Relaxed surfaces of Zn3BeTe4 (P-43m)

Miller indices refer to the conventional cell with roughly a = 6.1 Å. A slab's termination, or an adsorbate's site, needn't be the most stable one. Unless it was free, the lattice is the bulk crystal's, which may come from another functional.

A (110) slab (3 Be, 12 Te and 9 Zn atoms), relaxed in r2SCAN with the first 8 atoms held:
24
Lattice="6.0019 0 0 0 8.488 0 0 0 24.9614" pbc="T T F"
Te 1.436 4.244 11.374
Zn 3.001 2.122 11.465
Zn 3.001 6.366 11.465
Te 1.436 0 11.557
Be 0 0 13.587
Te 4.566 2.031 13.587
Zn 0 4.244 13.587
Te 4.566 6.457 13.587
Te 1.429 0 6.985
Te 1.202 4.244 7.185
Zn 2.585 2.157 7.754
Zn 2.585 6.331 7.754
Zn 0.089 0 9.251
Be 0.003 4.244 9.317
Te 4.597 2.202 9.359
Te 4.597 6.286 9.359
Te 1.478 0 15.578
Zn 3.058 2.12 15.792
Te 1.465 4.244 15.776
Zn 3.058 6.368 15.792
Zn 5.583 0 17.331
Be 5.603 4.244 17.281
Te 4.483 2.244 18.01
Te 4.483 6.244 18.01

A (100) slab (3 Be, 12 Te and 9 Zn atoms), relaxed in r2SCAN:
24
Lattice="6.0019 0 0 0 6.0019 0 0 0 32.2658" pbc="T T F"
Zn 3.001 0 8.443
Te 4.81 1.605 8.623
Te 1.192 4.397 8.623
Zn 3.001 3.001 10.073
Be 0 0 10.163
Te 1.468 1.429 11.576
Te 4.534 4.573 11.576
Zn 0 3.001 13.11
Zn 3.001 0 13.166
Te 4.578 1.443 14.699
Te 1.424 4.559 14.699
Be 0 0 16.133
Zn 3.001 3.001 16.133
Te 1.443 1.424 17.566
Te 4.559 4.578 17.566
Zn 0 3.001 19.1
Zn 3.001 0 19.156
Te 4.573 1.468 20.689
Te 1.429 4.534 20.689
Be 0 0 22.102
Zn 3.001 3.001 22.193
Te 1.605 1.192 23.643
Te 4.397 4.81 23.643
Zn 0 3.001 23.823

A (210) slab (4 Be, 16 Te and 12 Zn atoms), relaxed in r2SCAN with the first 14 atoms held:
32
Lattice="6.0019 0 0 0 13.4207 0 0 0 26.3386" pbc="T T F"
Be 0 2.684 11.156
Zn 3.001 9.394 11.156
Te 4.566 4.61 11.798
Te 1.436 11.379 11.914
Zn 3.001 0 12.498
Zn 0 6.71 12.498
Te 1.436 2.042 13.083
Te 4.566 8.81 13.198
Zn 3.001 4.026 13.84
Be 0 10.737 13.84
Te 4.566 12.663 14.482
Te 1.436 6.01 14.598
Zn 0 1.342 15.182
Zn 3.001 8.052 15.182
Te 1.24 12.946 7.581
Zn 2.945 11.315 8.207
Zn 2.5 1.289 9.026
Te 1.144 3.429 9.114
Te 4.657 9.82 9.074
Zn 5.955 12.009 9.793
Zn 2.553 5.207 10.32
Te 1.4 7.462 10.382
Te 4.549 0.743 10.503
Te 1.445 10.114 15.732
Te 4.457 3.37 15.962
Be 5.557 5.464 15.974
Zn 2.969 12.147 16.542
Te 1.537 0.801 17.33
Te 4.386 7.11 17.268
Zn 5.516 9.381 17.287
Be 5.986 12.711 17.926
Te 4.403 11.286 18.683

A (310) slab (6 Be, 24 Te and 18 Zn atoms), relaxed in r2SCAN with the first 24 atoms held:
48
Lattice="6.0019 0 0 0 18.9797 0 0 0 28.4948" pbc="T T F"
Te 1.436 0.99 11.793
Zn 0 5.694 11.875
Be 0 15.184 11.875
Te 1.436 10.398 11.957
Zn 3.001 2.847 12.824
Zn 3.001 12.337 12.824
Te 4.566 17 12.783
Te 4.566 7.674 12.865
Te 1.436 14.276 13.691
Zn 0 0 13.773
Be 0 9.49 13.773
Te 1.436 4.704 13.855
Zn 3.001 6.643 14.722
Te 4.566 11.306 14.681
Zn 3.001 16.133 14.722
Te 4.566 1.98 14.763
Te 1.436 8.582 15.589
Be 0 3.796 15.671
Zn 0 13.286 15.671
Te 1.436 17.99 15.753
Zn 3.001 0.949 16.62
Te 4.566 5.612 16.579
Zn 3.001 10.439 16.62
Te 4.566 15.266 16.661
Te 1.048 2.906 8.016
Zn 2.883 1.333 8.369
Te 4.708 18.837 9.02
Zn 2.476 4.503 9.525
Te 1.312 6.732 9.783
Te 1.2 16.198 9.921
Be 5.915 1.809 9.983
Zn 3.013 14.602 10.269
Te 4.535 3.69 10.867
Zn 2.959 17.968 10.896
Te 4.828 13.154 10.978
Zn 2.609 8.259 11.355
Zn 5.585 7.843 17.171
Te 1.641 3.147 17.471
Be 5.978 17.11 17.564
Te 1.397 12.313 17.664
Zn 0 1.524 18.227
Zn 2.916 14.338 18.547
Te 4.385 18.719 18.613
Te 4.368 9.479 18.714
Be 5.479 11.542 18.906
Te 1.527 16.43 19.444
Zn 5.887 14.74 20.072
Te 4.282 12.941 20.47
